Relaxed surfaces of MnAlPd2 (Fm-3m)

Miller indices refer to the conventional cell with roughly a = 6.2 Å. A slab's termination, or an adsorbate's site, needn't be the most stable one. Unless it was free, the lattice is the bulk crystal's, which may come from another functional.

A (110) slab (5 Al, 5 Mn and 10 Pd atoms, net moment 22.3 μB), relaxed in r2SCAN:
20
Lattice="4.3492 0 0 0 6.1507 0 0 0 22.9784" pbc="T T F"
Mn 0 0 7.032
Al 0 3.075 7.189
Pd 2.175 1.596 7.265
Pd 2.175 4.555 7.265
Al 2.175 0 9.276
Pd 0 1.522 9.333
Pd 0 4.629 9.333
Mn 2.175 3.075 9.364
Mn 0 0 11.489
Pd 2.175 1.513 11.489
Al 0 3.075 11.489
Pd 2.175 4.638 11.489
Pd 0 1.522 13.645
Mn 2.175 3.075 13.614
Pd 0 4.629 13.645
Al 2.175 0 13.702
Pd 2.175 1.596 15.713
Pd 2.175 4.555 15.713
Al 0 3.075 15.789
Mn 0 0 15.946

A (331) slab (16 Al, 16 Mn and 32 Pd atoms, net moment 72.3 μB), relaxed in r2SCAN:
64
Lattice="4.3492 0 0 0 18.9577 0 0 0 25.5685" pbc="T T F"
Mn 0 18.942 7.248
Pd 0 7.869 7.707
Pd 2.175 17.42 7.716
Al 0 15.97 7.925
Al 2.175 6.502 7.957
Pd 0 5.032 8.311
Pd 2.175 14.553 8.324
Mn 2.175 3.469 8.366
Mn 0 12.976 8.43
Pd 0 2.009 8.969
Pd 2.175 11.471 8.995
Al 2.175 0.563 9.203
Al 0 9.991 9.199
Pd 2.175 8.574 9.56
Pd 0 17.982 9.702
Mn 0 7.006 10.021
Mn 2.175 16.465 10.066
Pd 2.175 5.476 10.342
Pd 0 14.95 10.352
Al 0 4.017 10.643
Al 2.175 13.442 10.629
Pd 2.175 2.547 10.991
Pd 0 11.966 10.995
Mn 0 1.035 11.408
Mn 2.175 10.478 11.379
Pd 0 9.01 11.742
Pd 2.175 18.506 11.728
Al 2.175 7.491 12.042
Al 0 16.938 12.119
Pd 0 5.997 12.448
Pd 2.175 15.408 12.461
Mn 2.175 4.518 12.789
Mn 0 13.94 12.779
Pd 0 3.051 13.108
Pd 2.175 12.462 13.121
Al 2.175 1.521 13.45
Al 0 10.968 13.526
Pd 2.175 9.449 13.827
Pd 0 18.911 13.84
Mn 0 7.981 14.189
Mn 2.175 17.424 14.16
Pd 2.175 6.493 14.573
Pd 0 15.912 14.577
Al 0 5.017 14.939
Al 2.175 14.442 14.925
Pd 2.175 3.509 15.216
Pd 0 12.982 15.226
Mn 0 1.993 15.502
Mn 2.175 11.452 15.547
Pd 2.175 0.476 15.867
Pd 0 9.885 16.009
Al 2.175 8.468 16.369
Al 0 17.896 16.366
Pd 0 6.988 16.573
Pd 2.175 16.449 16.6
Mn 2.175 5.483 17.139
Pd 0 3.906 17.244
Mn 0 14.99 17.203
Pd 2.175 13.427 17.258
Al 2.175 2.489 17.643
Al 0 11.957 17.612
Pd 0 1.039 17.852
Pd 2.175 10.59 17.861
Mn 2.175 18.475 18.32

A (111) slab (3 Al, 3 Mn and 6 Pd atoms, net moment 13.8 μB), relaxed in r2SCAN with the first 4 atoms held:
12
Lattice="4.3492 0 0 -2.1746 3.7665 0 0 0 24.0455" pbc="T T F"
Mn 0 2.511 10.691
Pd 2.175 1.256 11.579
Al 0 0 12.467
Pd 0 2.511 13.354
Mn 0 0 7.178
Pd 0 2.511 8.113
Al 2.175 1.256 8.837
Pd 0 0 9.829
Mn 2.175 1.256 14.21
Pd 0 0 15.191
Al 0 2.511 16.014
Pd 2.175 1.256 16.683

A (221) slab (10 Al, 10 Mn and 20 Pd atoms, net moment 45.2 μB), relaxed in r2SCAN:
40
Lattice="4.3492 0 0 0 13.0476 0 0 0 24.5311" pbc="T T F"
Pd 2.175 4.254 7.439
Mn 2.175 9.463 7.699
Al 0 2.927 7.818
Pd 2.175 1.507 8.317
Pd 0 7.972 8.316
Mn 0 13.02 8.481
Al 2.175 6.523 8.669
Pd 0 5.147 9.198
Pd 2.175 11.645 9.198
Al 0 10.212 9.567
Mn 2.175 3.63 9.838
Pd 2.175 8.74 10.22
Pd 0 2.135 10.291
Al 2.175 0.719 10.756
Mn 0 7.281 10.769
Pd 0 12.356 11.183
Pd 2.175 5.853 11.254
Al 0 4.324 11.739
Mn 2.175 10.927 11.71
Pd 0 9.502 12.181
Pd 2.175 2.82 12.35
Mn 0 1.396 12.821
Al 2.175 7.999 12.792
Pd 0 6.47 13.278
Pd 2.175 13.015 13.348
Mn 2.175 5.042 13.762
Al 0 11.603 13.775
Pd 2.175 10.188 14.24
Pd 0 3.582 14.311
Mn 0 8.693 14.693
Al 2.175 2.111 14.964
Pd 0 0.677 15.333
Pd 2.175 7.176 15.333
Al 0 5.8 15.862
Mn 2.175 12.35 16.05
Pd 2.175 4.35 16.215
Pd 0 10.816 16.214
Al 2.175 9.395 16.713
Mn 0 2.86 16.832
Pd 0 8.068 17.092
